Relaxed point defects in MgZn2Se3 (Imm2)

Each is one defect in a periodic cell, named by the atoms that it adds and removes. Nearby atoms may have rearranged, and its site needn't be the most stable one. Unless it was free, the lattice is the bulk crystal's, which may come from another functional.

Mg in place of one Se atom (Mg9Se23Zn16, charge +4), relaxed in r2SCAN:
48
Lattice="8.1304 0 -5.7698 -8.1304 0 -5.7698 0 12.2236 0" pbc="T T T"
Se 0.006 5.953 -10.156
Se -0.002 10.028 -10.035
Mg 0.007 3.905 -8.689
Mg -2.188 6.253 -8.693
Mg 2.198 6.256 -8.69
Zn -2.081 10.101 -8.728
Zn 2.078 10.102 -8.73
Zn -2.698 1.923 -8.332
Zn 2.7 1.921 -8.333
Se -2.01 12.147 -7.358
Se 2.007 12.147 -7.355
Se -2.026 3.999 -7.255
Se 2.038 4.001 -7.247
Se -6.117 8.16 -7.197
Se -2.021 8.23 -7.179
Se 2.013 8.234 -7.178
Se 6.11 8.161 -7.201
Zn -4.074 8.182 -5.869
Zn 4.067 8.184 -5.87
Zn -0.005 8.177 -5.791
Mg -4.044 12.062 -5.795
Mg -0.002 12.146 -5.79
Mg 4.047 12.06 -5.795
Zn -4.248 4.069 -5.662
Zn 4.254 4.068 -5.662
Zn 0.001 4.03 -5.627
Se -4.027 6.121 -4.523
Se 0.004 6.106 -4.473
Se 4.036 6.125 -4.523
Se -3.973 2.035 -4.403
Se 3.975 2.03 -4.403
Se 0 2.023 -4.349
Se -4.052 10.037 -4.305
Se 4.05 10.037 -4.302
Se -0.002 10.095 -4.293
Zn -1.956 1.97 -2.951
Zn 1.958 1.973 -2.954
Mg -2.033 6.131 -2.976
Mg 2.043 6.134 -2.977
Zn -2.036 10.113 -2.941
Zn 2.033 10.111 -2.939
Se -2.095 12.191 -1.595
Se 2.101 12.194 -1.598
Se -2.074 3.97 -1.514
Se 2.087 3.97 -1.515
Zn 0.007 4.491 -0.547
Mg 0.003 11.629 -0.412
Zn -0.007 8.221 -0.095

Mg in place of one Se atom (Mg9Se23Zn16, charge -2), relaxed in r2SCAN:
48
Lattice="8.1304 0 -5.7698 -8.1304 0 -5.7698 0 12.2236 0" pbc="T T T"
Zn -0.01 8.355 -11.487
Zn 0.023 3.89 -11.432
Mg -0.001 0.637 -11.048
Se -0.004 6.269 -10.268
Se -0.001 10.296 -10.041
Zn 2.005 1.244 -9.352
Zn -1.98 1.237 -9.303
Mg 0.004 2.938 -9.084
Mg -2.011 6.11 -8.73
Mg 2.008 6.106 -8.729
Zn -1.978 10.137 -8.595
Zn 1.967 10.142 -8.588
Se -1.912 3.967 -7.332
Se 1.926 3.963 -7.326
Se -6.051 4.102 -7.216
Se 6.076 4.099 -7.206
Se -2.034 8.153 -7.152
Se 2.027 8.156 -7.153
Se -6.092 8.302 -7.165
Se 6.082 8.303 -7.168
Se -2.115 12.096 -7.16
Se 2.086 12.119 -7.176
Zn -3.989 4.01 -5.89
Zn 4.003 4.009 -5.885
Mg -4.181 0.014 -5.755
Mg -0.009 0.03 -5.755
Mg 4.147 0.019 -5.763
Zn 0.005 4.15 -5.8
Zn -4.07 8.217 -5.739
Zn -0.003 8.184 -5.749
Zn 4.062 8.216 -5.744
Se -4.048 6.1 -4.482
Se 4.051 6.102 -4.487
Se 0 6.156 -4.377
Se -3.892 2.121 -4.34
Se 3.92 2.12 -4.335
Se 0.004 2.168 -4.32
Se -0.004 10.151 -4.265
Se -4.098 10.156 -4.218
Se 4.085 10.157 -4.227
Zn -1.973 2.113 -2.871
Zn 1.99 2.111 -2.882
Mg -2.069 6.184 -2.88
Mg 2.071 6.19 -2.885
Zn -2.023 10.305 -2.839
Zn 2.017 10.299 -2.842
Se -1.904 0.11 -1.455
Se 1.891 0.108 -1.469

Mg in place of one Se atom (Mg9Se23Zn16, charge -4), loosely relaxed in r2SCAN:
48
Lattice="8.1304 0 -5.7698 -8.1304 0 -5.7698 0 12.2236 0" pbc="T T T"
Zn -0.009 2.766 -11.405
Zn -0.005 8.068 -11.434
Se -0.032 5.973 -10.155
Se 0.025 10.076 -10.092
Zn -1.282 1.317 -9.652
Zn 1.27 1.388 -9.591
Mg -0.091 3.503 -8.772
Mg 2.001 6.187 -8.654
Mg -2.043 6.223 -8.637
Zn -1.958 10.293 -8.61
Zn 1.986 10.262 -8.593
Se 6.057 4.024 -7.221
Se -6.069 4.051 -7.22
Se -6.113 8.21 -7.198
Se -2.072 12.221 -7.188
Se 2.132 12.21 -7.206
Se -1.985 4.212 -7.079
Se 1.96 4.165 -7.121
Se 2.038 8.243 -7.147
Se -2.038 8.275 -7.142
Mg -4.154 0.058 -5.767
Mg 0.034 0.065 -5.823
Mg 4.224 0.082 -5.757
Zn -4.107 3.976 -5.807
Zn 4.069 3.993 -5.828
Zn -4.109 8.179 -5.777
Zn 0.002 8.197 -5.759
Zn 4.112 8.194 -5.788
Zn 0.01 4.205 -5.651
Se 4.098 6.147 -4.46
Se -4.109 6.133 -4.442
Se -4.152 2.111 -4.283
Se 4.127 2.145 -4.282
Se 0.001 2.158 -4.3
Se 0.002 6.236 -4.299
Se -4.148 10.118 -4.308
Se 4.163 10.128 -4.31
Se 0.016 10.15 -4.317
Zn -2.105 2.111 -2.983
Zn 2.096 2.134 -2.973
Zn -2.075 10.154 -2.987
Zn 2.091 10.154 -2.974
Mg -2.111 6.08 -2.87
Mg 2.114 6.095 -2.876
Se -2.011 12.172 -1.707
Se 2.063 12.179 -1.696
Se -2.01 8.21 -1.435
Mg 0.025 0.083 -0.076

Mg in place of one Se atom (Mg9Se23Zn16, charge +3, atomic moments summing to 0.3 μB), relaxed in r2SCAN:
48
Lattice="8.1304 0 -5.7698 -8.1304 0 -5.7698 0 12.2236 0" pbc="T T T"
Se 0.003 6.029 -10.16
Se 0.002 10.068 -10.048
Mg 0.002 3.652 -8.954
Mg -2.144 6.233 -8.7
Mg 2.148 6.233 -8.699
Zn -2.066 10.113 -8.715
Zn 2.071 10.111 -8.716
Zn -2.539 1.958 -8.448
Zn 2.551 1.955 -8.436
Se -2.006 12.17 -7.363
Se 2.015 12.165 -7.357
Se -2.006 4.018 -7.266
Se 2.006 4.019 -7.265
Se -6.107 8.164 -7.188
Se -2.031 8.228 -7.177
Se 2.03 8.227 -7.177
Se 6.105 8.168 -7.189
Zn -4.071 8.167 -5.828
Zn -0.002 8.169 -5.799
Zn 4.069 8.161 -5.827
Mg -4.045 12.099 -5.808
Mg 4.053 12.095 -5.802
Mg 0.002 12.17 -5.791
Zn -0.002 4.03 -5.7
Zn -4.175 4.066 -5.728
Zn 4.176 4.061 -5.73
Se -4.022 6.102 -4.494
Se 0.003 6.095 -4.484
Se 4.026 6.096 -4.493
Se -3.975 2.046 -4.398
Se 3.974 2.044 -4.397
Se -0.001 2.047 -4.341
Se -4.053 10.067 -4.304
Se 0.001 10.099 -4.305
Se 4.057 10.06 -4.302
Zn -1.974 1.987 -2.936
Zn 1.973 1.988 -2.936
Mg -2.01 6.114 -2.946
Mg 2.015 6.107 -2.943
Zn -2.026 10.108 -2.933
Zn 2.028 10.103 -2.933
Se -2.072 12.191 -1.586
Se 2.077 12.189 -1.59
Se -2.058 3.967 -1.481
Se 2.055 3.961 -1.474
Zn -0.004 4.253 -0.307
Mg 0.004 11.84 -0.274
Zn -0.002 8.212 -0.078

Mg in place of one Se atom (Mg9Se23Zn16, charge +1, atomic moments summing to 0.5 μB), relaxed in r2SCAN:
48
Lattice="8.1304 0 -5.7698 -8.1304 0 -5.7698 0 12.2236 0" pbc="T T T"
Mg 0.208 0.401 -11.212
Se 0.001 6.058 -10.233
Se 0.057 10.208 -10.096
Zn 1.951 1.542 -9.081
Mg -0.012 3.358 -9.143
Mg -2.089 6.191 -8.757
Zn -1.982 10.112 -8.751
Mg 2.075 6.101 -8.697
Zn 2.061 10.095 -8.682
Zn -2.585 1.961 -8.485
Se 1.953 3.861 -7.37
Se -1.956 12.187 -7.387
Se -1.995 3.997 -7.298
Se 2.13 12.104 -7.298
Se -6.07 8.196 -7.18
Se -2.006 8.21 -7.203
Se 2.046 8.155 -7.2
Se 6.125 8.202 -7.166
Zn 4.036 4.047 -5.858
Zn 0.063 4.015 -5.77
Zn -4.03 8.198 -5.789
Zn 0.026 8.16 -5.8
Zn 4.067 8.166 -5.802
Mg -4.001 12.114 -5.832
Mg 4.177 12.125 -5.823
Mg 0.081 12.19 -5.807
Zn -4.168 3.997 -5.748
Se -4.053 6.087 -4.511
Se 0.004 6.083 -4.483
Se 4.008 6.068 -4.498
Se -3.987 1.998 -4.375
Se 3.921 2.058 -4.413
Se -0.032 2.056 -4.332
Se 0.02 10.113 -4.3
Se 4.069 10.088 -4.277
Se -3.983 10.107 -4.245
Mg -2.034 6.162 -2.966
Zn -2.036 1.974 -2.887
Zn 1.947 1.993 -2.908
Mg 2.009 6.103 -2.907
Zn 2.02 10.178 -2.868
Zn -1.942 10.221 -2.804
Se 2.04 0.01 -1.502
Se -2.141 4.028 -1.546
Se -1.821 0.054 -1.404
Se 1.988 3.97 -1.439
Zn -0.143 3.971 -0.183
Zn 0.036 8.26 -0.03

Mg in place of one Se atom (Mg9Se23Zn16, charge -1, atomic moments summing to 0.5 μB), relaxed in r2SCAN:
48
Lattice="8.1304 0 -5.7698 -8.1304 0 -5.7698 0 12.2236 0" pbc="T T T"
Zn -0.004 8.334 -11.528
Mg 0.005 0.541 -11.012
Se -0.004 6.24 -10.203
Se 0 10.254 -10.037
Zn 2.064 1.401 -9.392
Zn -2.042 1.53 -9.335
Mg 0.05 3.013 -9.069
Mg -2.052 6.123 -8.682
Mg 2.048 6.13 -8.682
Zn -2.002 10.144 -8.621
Zn 1.994 10.151 -8.611
Se -1.933 3.96 -7.322
Se 1.927 3.97 -7.317
Se -2.069 12.181 -7.308
Se 2.066 12.173 -7.278
Se -6.074 4.048 -7.162
Se 6.068 4.055 -7.177
Se -6.093 8.257 -7.156
Se 6.084 8.263 -7.155
Se -2.032 8.181 -7.148
Se 2.028 8.184 -7.149
Mg -0.01 0.03 -5.808
Zn -3.981 4.008 -5.837
Zn 3.984 4.011 -5.842
Zn -0.005 4.123 -5.778
Zn 8.115 4.107 -5.767
Mg -4.088 12.206 -5.82
Mg 4.087 12.203 -5.802
Zn -4.06 8.215 -5.737
Zn -0.002 8.193 -5.743
Zn 4.052 8.21 -5.735
Se -4.045 6.094 -4.47
Se 4.041 6.09 -4.47
Se -3.822 2.073 -4.359
Se 3.84 2.081 -4.357
Se 0 6.143 -4.388
Se 0.004 2.133 -4.302
Se -0.007 10.169 -4.276
Se 4.057 10.149 -4.233
Se -4.064 10.158 -4.233
Mg 2.051 6.147 -2.873
Mg -2.054 6.159 -2.88
Zn -1.944 2.04 -2.828
Zn 1.955 2.04 -2.828
Zn -2.008 10.273 -2.826
Zn 2.001 10.263 -2.835
Se -1.899 0.064 -1.403
Se 1.9 0.054 -1.421

Mg in place of one Se atom (Mg9Se23Zn16, charge -3, atomic moments summing to 0.5 μB), relaxed in r2SCAN:
48
Lattice="8.1304 0 -5.7698 -8.1304 0 -5.7698 0 12.2236 0" pbc="T T T"
Zn 0 8.075 -11.464
Zn -0.017 3.023 -11.251
Se -0.015 6.01 -10.148
Se 0.024 10.056 -10.089
Zn -1.416 1.422 -9.766
Zn 1.413 1.449 -9.737
Mg -0.008 3.528 -8.69
Mg 2.023 6.224 -8.651
Mg -2.037 6.224 -8.639
Zn -1.974 10.268 -8.647
Zn 2.005 10.263 -8.628
Se -2.026 0.065 -7.339
Se 2.052 0.063 -7.331
Se -6.122 3.975 -7.163
Se 6.119 3.959 -7.164
Se -6.103 8.186 -7.183
Se 6.106 8.184 -7.183
Se -1.98 4.183 -7.104
Se 1.971 4.188 -7.108
Se -2.036 8.283 -7.147
Se 2.042 8.275 -7.144
Mg -4.071 0.051 -5.837
Mg 0.011 0.052 -5.846
Mg 4.101 0.065 -5.828
Zn -4.103 3.975 -5.797
Zn 4.093 3.988 -5.798
Zn -4.088 8.163 -5.764
Zn 0.002 8.205 -5.76
Zn 4.093 8.175 -5.762
Zn -0.004 4.209 -5.634
Se -4.077 6.105 -4.429
Se 4.077 6.115 -4.431
Se -4.083 2.083 -4.307
Se -0.002 2.138 -4.305
Se 4.07 2.102 -4.299
Se -0.003 6.233 -4.293
Se -4.111 10.133 -4.328
Se 4.12 10.142 -4.32
Se 0.006 10.164 -4.317
Zn -2.075 2.062 -2.958
Zn -2.063 10.133 -2.96
Zn 2.069 10.142 -2.952
Zn 2.063 2.073 -2.946
Mg -2.085 6.04 -2.832
Mg 2.082 6.046 -2.838
Se -2.02 12.159 -1.656
Se 2.033 12.166 -1.643
Mg 0.002 0.043 -0.003

Zn in place of one Se atom (Mg8Se23Zn17, charge +4), relaxed in r2SCAN:
48
Lattice="8.1304 0 -5.7698 -8.1304 0 -5.7698 0 12.2236 0" pbc="T T T"
Se 0.006 6.001 -10.142
Se -0.004 10.079 -10.025
Mg -2.218 6.274 -8.695
Mg 2.227 6.278 -8.693
Zn -2.083 10.125 -8.708
Zn 2.075 10.125 -8.71
Zn -2.615 1.954 -8.363
Zn 2.621 1.955 -8.358
Zn 0.006 4.296 -8.449
Se -2.012 12.168 -7.346
Se 2.01 12.168 -7.345
Se -2.023 4.017 -7.244
Se 2.034 4.021 -7.237
Se -6.103 8.172 -7.188
Se -2.024 8.243 -7.174
Se 2.016 8.246 -7.174
Se 6.097 8.175 -7.187
Zn -4.067 8.213 -5.846
Zn -0.005 8.187 -5.794
Zn 4.057 8.212 -5.846
Mg -4.045 12.082 -5.794
Mg 4.045 12.08 -5.793
Mg -0.001 12.157 -5.792
Zn 0.001 4.021 -5.58
Zn -4.339 4.071 -5.58
Zn 4.334 4.069 -5.584
Se -4.002 6.14 -4.515
Se 0.003 6.118 -4.467
Se 4.009 6.141 -4.514
Se -3.978 2.036 -4.379
Se 3.978 2.033 -4.378
Se -0.001 2.017 -4.318
Se -4.054 10.065 -4.288
Se -0.002 10.102 -4.295
Se 4.049 10.063 -4.287
Mg -2.018 6.136 -2.951
Mg 2.025 6.136 -2.953
Zn -1.968 1.973 -2.925
Zn 1.966 1.973 -2.926
Zn -2.027 10.118 -2.938
Zn 2.021 10.117 -2.937
Se -2.09 12.191 -1.582
Se 2.09 12.192 -1.582
Se -2.064 3.979 -1.491
Se 2.068 3.978 -1.491
Zn 0.002 4.469 -0.469
Mg 0 11.756 -0.336
Zn -0.004 8.337 -0.139

Zn in place of one Se atom (Mg8Se23Zn17, charge -2), relaxed in r2SCAN:
48
Lattice="8.1304 0 -5.7698 -8.1304 0 -5.7698 0 12.2236 0" pbc="T T T"
Zn 0.014 4.264 -11.456
Mg 0.002 0.333 -11.009
Se 0.005 6.416 -10.219
Se 0.001 10.22 -9.959
Zn -0.029 2.618 -9.86
Zn -1.995 1.563 -9.092
Zn 1.989 1.623 -9.108
Mg -1.998 6.011 -8.707
Mg 2.009 6.01 -8.702
Zn -2.032 10.107 -8.565
Zn 2.024 10.114 -8.557
Se -1.975 3.871 -7.324
Se 2.003 3.874 -7.303
Se -6.063 4.139 -7.193
Se 6.08 4.142 -7.194
Se -6.089 8.301 -7.187
Se 6.087 8.302 -7.186
Se -2.115 12.111 -7.201
Se 2.094 12.132 -7.22
Se -2.044 8.111 -7.149
Se 2.04 8.116 -7.147
Zn -3.969 4.028 -5.871
Zn 0.005 4.033 -5.879
Zn 3.996 4.028 -5.851
Mg -0.003 0.033 -5.791
Mg -4.147 0.028 -5.723
Mg 4.122 0.035 -5.74
Zn -4.071 8.207 -5.739
Zn -0.003 8.158 -5.749
Zn 4.069 8.211 -5.74
Se -4.068 6.111 -4.469
Se 4.076 6.118 -4.465
Se 0.003 6.09 -4.439
Se -3.895 2.117 -4.3
Se -0.001 2.125 -4.288
Se 3.898 2.112 -4.29
Se -0.002 10.155 -4.282
Se -4.081 10.151 -4.223
Se 4.073 10.159 -4.231
Mg -2.053 6.185 -2.922
Mg 2.058 6.184 -2.921
Zn -1.967 2.128 -2.822
Zn 1.965 2.122 -2.822
Zn -2.014 10.318 -2.838
Zn 2.01 10.314 -2.84
Se -1.909 0.097 -1.413
Se 1.9 0.092 -1.413
Zn -0.002 8.403 -0.025

Zn in place of one Se atom (Mg8Se23Zn17, charge -4), loosely relaxed in r2SCAN:
48
Lattice="8.1304 0 -5.7698 -8.1304 0 -5.7698 0 12.2236 0" pbc="T T T"
Zn 0.011 8.279 -11.405
Mg 0.023 0.723 -11.106
Se -0.003 6.123 -10.332
Se 0.022 10.321 -10.076
Zn -0.118 3.011 -9.605
Zn -1.796 1.424 -9.14
Zn 1.748 1.7 -8.987
Mg -1.905 5.893 -8.706
Mg 1.912 5.94 -8.705
Zn -1.955 10.111 -8.637
Zn 1.976 10.127 -8.624
Se -2.014 8.086 -7.215
Se 2.026 8.108 -7.2
Se -2.108 12.059 -7.169
Se 2.112 12.099 -7.199
Se -2.053 3.934 -7.115
Se 2.072 3.94 -7.134
Mg -4.192 0.026 -5.753
Mg 0.011 0.016 -5.789
Mg 4.197 0.036 -5.774
Zn 0.003 4.042 -5.838
Zn 4.057 4.064 -5.754
Zn -4.072 8.175 -5.821
Zn 0.002 8.155 -5.786
Zn 4.094 8.184 -5.82
Zn -4.029 4.052 -5.744
Se 0.006 6.122 -4.415
Se -4.13 6.166 -4.422
Se 4.141 6.168 -4.425
Se -4.065 2.074 -4.276
Se -0.01 2.1 -4.292
Se 4.01 2.086 -4.295
Se -4.116 10.112 -4.295
Se 0.012 10.118 -4.308
Se 4.124 10.126 -4.297
Zn -2.069 2.055 -2.912
Zn 2.038 2.065 -2.911
Mg -2.076 6.179 -2.932
Mg 2.084 6.184 -2.937
Zn -2.056 10.259 -2.91
Zn 2.071 10.262 -2.896
Se -1.914 0.023 -1.532
Se 1.931 0.034 -1.519
Se -2.142 4.097 -1.539
Se 2.155 4.106 -1.538
Se -2.009 8.274 -1.441
Se 2.03 8.273 -1.442
Zn 0.022 3.351 -0.375

Zn in place of one Se atom (Mg8Se23Zn17, charge +3, atomic moments summing to 0.5 μB), relaxed in r2SCAN:
48
Lattice="8.1304 0 -5.7698 -8.1304 0 -5.7698 0 12.2236 0" pbc="T T T"
Se 0.001 6.049 -10.127
Se -0.001 10.078 -10.023
Zn 0.001 3.716 -8.899
Mg -2.145 6.243 -8.679
Mg 2.147 6.244 -8.677
Zn -2.078 10.141 -8.695
Zn 2.076 10.14 -8.695
Zn -2.467 2.021 -8.428
Zn 2.48 2.018 -8.419
Se -2.005 12.205 -7.352
Se 2.011 12.201 -7.347
Se -6.076 3.979 -7.201
Se 6.074 3.983 -7.21
Se -1.983 4.062 -7.227
Se 1.984 4.063 -7.226
Se -6.106 8.183 -7.173
Se -2.03 8.249 -7.166
Se 6.102 8.187 -7.173
Se 2.027 8.25 -7.164
Zn -4.068 8.195 -5.816
Zn -0.003 8.192 -5.782
Zn 4.064 8.189 -5.814
Mg -4.042 12.141 -5.795
Mg 4.045 12.137 -5.788
Mg 0.001 12.193 -5.78
Zn -4.169 4.084 -5.69
Zn -0.001 4.063 -5.657
Zn 4.173 4.077 -5.69
Se -4.022 6.13 -4.475
Se 4.023 6.124 -4.475
Se -3.998 2.072 -4.357
Se 3.998 2.069 -4.352
Se 0.002 6.13 -4.448
Se 0 2.067 -4.316
Se -4.058 10.098 -4.298
Se -0.003 10.123 -4.29
Se 4.055 10.091 -4.296
Zn -1.981 2.014 -2.915
Zn 1.979 2.015 -2.913
Mg -2.015 6.127 -2.919
Mg 2.018 6.12 -2.917
Zn -2.036 10.125 -2.928
Zn 2.03 10.119 -2.929
Se -2.085 12.207 -1.58
Se 2.085 12.205 -1.584
Zn -0.004 4.328 -0.284
Mg 0.001 11.78 -0.315
Zn -0.002 8.235 -0.065

Zn in place of one Se atom (Mg8Se23Zn17, charge -3, atomic moments summing to 0.4 μB), relaxed in r2SCAN:
48
Lattice="8.1304 0 -5.7698 -8.1304 0 -5.7698 0 12.2236 0" pbc="T T T"
Zn 0.004 8.314 -11.481
Mg -0.052 0.505 -11.173
Se 0.008 6.214 -10.312
Se 0.01 10.272 -10.039
Zn -0.009 2.609 -9.752
Zn -1.91 1.453 -9.091
Zn 1.919 1.696 -8.881
Mg -1.935 5.957 -8.707
Mg 1.974 5.958 -8.725
Zn -1.99 10.096 -8.614
Zn 2.001 10.106 -8.613
Se -2.011 3.881 -7.249
Se 2.075 3.928 -7.189
Se -2.012 8.091 -7.192
Se 2.032 8.097 -7.198
Se -2.137 12.049 -7.172
Se 2.133 12.066 -7.182
Zn 0.004 4.033 -5.889
Mg 0 0.019 -5.818
Zn -3.996 4.032 -5.839
Zn 4.045 4.065 -5.778
Zn 0.012 8.146 -5.774
Zn -4.071 8.173 -5.809
Zn 4.079 8.195 -5.802
Mg -4.2 0.015 -5.732
Mg 4.189 0.028 -5.737
Se -4.091 6.126 -4.469
Se 0.006 6.093 -4.439
Se 4.125 6.157 -4.436
Se -4.009 2.093 -4.297
Se -0.006 2.107 -4.323
Se 3.962 2.098 -4.29
Se -4.103 10.106 -4.278
Se 0.007 10.129 -4.311
Se 4.096 10.125 -4.266
Zn -2.026 2.088 -2.921
Zn 1.991 2.095 -2.89
Mg -2.063 6.176 -2.944
Mg 2.072 6.169 -2.94
Zn -2.038 10.261 -2.904
Zn 2.032 10.275 -2.874
Se -1.939 0.051 -1.528
Se 1.905 0.062 -1.489
Se -2.11 4.103 -1.513
Se 2.099 4.108 -1.496
Se -2.022 8.276 -1.438
Se 2.026 8.272 -1.437
Zn -0.021 3.89 -0.108

One interstitial Zn atom (Mg16Se48Zn33, charge +2), relaxed in r2SCAN:
97
Lattice="8.1304 0 -11.5397 8.1304 0 11.5397 8.1304 -12.2236 0" pbc="T T T"
Se 12.196 -6.11 -10.219
Zn 14.202 -10.159 -8.682
Zn 10.053 -2.19 -8.697
Se 6.112 0 -7.353
Se 10.182 -0.003 -7.335
Se 14.223 -8.213 -7.204
Se 10.162 -4.054 -7.185
Zn 12.195 -8.171 -5.808
Zn 16.24 -8.154 -5.804
Zn 8.109 -4.069 -5.805
Zn 12.198 -4.081 -5.792
Mg 8.059 -0.003 -5.739
Mg 12.196 0 -5.626
Se 8.131 -6.113 -4.459
Se 12.195 -6.127 -4.454
Se 16.26 -6.113 -4.455
Se 12.198 -10.133 -4.336
Se 16.279 -10.11 -4.328
Se 8.148 -2.116 -4.324
Se 12.198 -2.142 -4.292
Zn 10.164 -10.164 -2.962
Zn 14.232 -10.164 -2.962
Zn 6.096 -2.062 -2.962
Zn 18.287 -10.153 -2.899
Mg 10.159 -6.109 -2.931
Mg 14.23 -6.109 -2.93
Zn 10.162 -2.071 -2.9
Zn 14.234 -2.073 -2.899
Se 1.986 -0.001 -1.624
Se 6.144 -0.001 -1.623
Se 10.174 -0.001 -1.584
Se 14.217 -0.002 -1.584
Se 14.253 -8.225 -1.451
Se 6.124 -4.002 -1.452
Se 10.139 -8.225 -1.45
Se 18.295 -8.198 -1.427
Se 10.163 -4.027 -1.428
Se 14.226 -4.028 -1.427
Zn 12.196 -8.01 -0.191
Zn 4.068 -4.228 -0.197
Mg 4.065 0 -0.235
Mg 8.148 0 -0.06
Zn 8.115 -8.156 -0.031
Zn 16.277 -8.156 -0.033
Zn 20.326 -8.18 -0.035
Zn 8.146 -4.071 -0.031
Zn 16.245 -4.071 -0.034
Zn 12.195 -4.05 -0.035
Mg 12.196 -0.002 -0.042
Se 8.13 -6.113 1.313
Se 12.195 -6.119 1.319
Se 16.261 -6.113 1.313
Se 8.094 -10.134 1.431
Se 16.291 -10.131 1.432
Se 20.324 -10.131 1.446
Se 4.069 -2.061 1.448
Se 8.166 -2.092 1.431
Se 12.196 -2.098 1.446
Se 16.229 -2.095 1.431
Se 12.192 -10.166 1.451
Zn 10.043 -10.042 2.846
Zn 14.337 -10.034 2.843
Mg 6.107 -6.135 2.843
Mg 10.155 -6.091 2.843
Mg 14.236 -6.092 2.843
Mg 18.285 -6.133 2.843
Zn 6.216 -2.186 2.843
Zn 4.067 -0.005 2.798
Zn 18.315 -10.162 2.855
Zn 10.188 -2.066 2.857
Zn 14.205 -2.063 2.855
Se 14.209 -12.222 4.206
Se 10.15 -0.002 4.187
Se 18.298 -8.214 4.333
Se 10.167 -4.013 4.336
Se 14.222 -4.011 4.333
Se 10.16 -8.172 4.353
Se 14.228 -8.17 4.356
Se 6.1 -4.053 4.353
Zn 16.283 -8.157 5.735
Zn 12.193 -8.144 5.748
Zn 8.15 -4.072 5.736
Zn 12.196 -4.054 5.732
Mg 12.196 -0.001 5.711
Mg 8.203 -0.001 5.801
Se 12.196 -6.099 7.086
Se 12.193 -10.082 7.249
Se 16.243 -10.111 7.215
Se 8.112 -2.117 7.213
Se 12.193 -2.093 7.204
Zn 14.23 -10.155 8.639
Mg 10.16 -6.117 8.609
Mg 14.233 -6.118 8.608
Zn 10.159 -2.062 8.578
Se 14.227 -8.199 10.112
Se 10.139 -4.002 10.089
Mg 8.113 -0.002 11.48

Se in place of one Mg atom (Mg15Se49Zn32, charge +2), relaxed in r2SCAN:
96
Lattice="8.1304 0 -11.5397 8.1304 0 11.5397 8.1304 -12.2236 0" pbc="T T T"
Se 12.195 -6.111 -10.197
Mg 10.168 -6.106 -8.662
Mg 14.223 -6.116 -8.662
Zn 14.137 -10.173 -8.615
Zn 10.251 -2.051 -8.616
Se 6.101 0 -7.301
Se 10.158 0.001 -7.302
Se 14.236 -8.215 -7.168
Se 10.155 -4.008 -7.167
Mg 16.261 -12.222 -5.754
Zn 12.179 -8.168 -5.784
Zn 12.211 -4.052 -5.783
Zn 16.259 -8.181 -5.748
Zn 8.131 -4.041 -5.748
Se 8.13 -6.109 -4.435
Se 12.195 -6.11 -4.45
Se 16.26 -6.112 -4.436
Se 12.194 -10.134 -4.279
Se 16.258 -10.134 -4.269
Se 8.132 -2.088 -4.269
Se 12.197 -2.086 -4.277
Zn 10.141 -10.045 -2.959
Zn 14.25 -2.176 -2.957
Zn 14.231 -10.156 -2.871
Zn 18.283 -10.154 -2.872
Mg 10.167 -6.094 -2.916
Mg 14.224 -6.127 -2.916
Zn 6.107 -2.068 -2.872
Zn 10.158 -2.065 -2.871
Se 22.375 -12.221 -1.585
Se 2.02 0 -1.591
Se 18.322 -12.221 -1.542
Se 6.07 0 -1.543
Se 10.174 -8.185 -1.405
Se 14.231 -8.198 -1.406
Se 18.287 -8.197 -1.406
Se 6.103 -4.024 -1.406
Se 10.158 -4.023 -1.406
Se 14.215 -4.036 -1.404
Zn 8.126 -8.088 -0.079
Zn 16.264 -4.132 -0.079
Mg 16.261 -12.222 -0.025
Zn 12.218 -8.15 -0.011
Zn 16.258 -8.164 -0.013
Zn 20.301 -8.147 -0.011
Zn 4.09 -4.074 -0.01
Zn 8.131 -4.057 -0.013
Zn 12.171 -4.07 -0.011
Mg 20.288 -12.222 0.057
Mg 4.104 0 0.056
Se 8.13 -6.118 1.348
Se 12.195 -6.11 1.34
Se 16.26 -6.103 1.349
Se 8.128 -10.065 1.508
Se 12.205 -10.11 1.472
Se 16.259 -10.124 1.461
Se 20.313 -10.108 1.472
Se 16.258 -2.158 1.509
Se 4.077 -2.113 1.472
Se 8.131 -2.096 1.46
Se 12.183 -2.111 1.473
Zn 10.251 -10.17 2.926
Zn 14.249 -10.164 2.872
Zn 18.267 -10.157 2.872
Mg 10.169 -6.115 2.876
Mg 14.221 -6.106 2.877
Zn 6.122 -2.065 2.872
Zn 10.139 -2.058 2.873
Zn 14.138 -2.052 2.926
Se 18.298 -12.22 4.205
Se 6.092 -0.002 4.204
Se 10.154 -8.213 4.373
Se 14.229 -8.208 4.353
Se 18.29 -8.205 4.356
Se 6.099 -4.017 4.356
Se 10.16 -4.013 4.353
Se 14.236 -4.008 4.373
Zn 16.258 -8.143 5.739
Zn 8.131 -4.079 5.738
Mg 8.13 0.001 5.713
Mg 20.308 -12.222 5.759
Zn 12.213 -8.174 5.756
Zn 12.176 -4.049 5.755
Mg 4.082 0 5.757
Se 12.194 -6.111 7.087
Se 16.259 -10.128 7.214
Se 8.131 -2.094 7.214
Se 12.193 -10.137 7.262
Se 12.198 -2.086 7.262
Zn 14.246 -10.044 8.581
Mg 10.168 -6.128 8.622
Mg 14.222 -6.093 8.621
Zn 10.145 -2.178 8.58
Se 14.211 -8.184 10.133
Se 10.179 -4.038 10.133
Se 16.264 -12.222 11.514
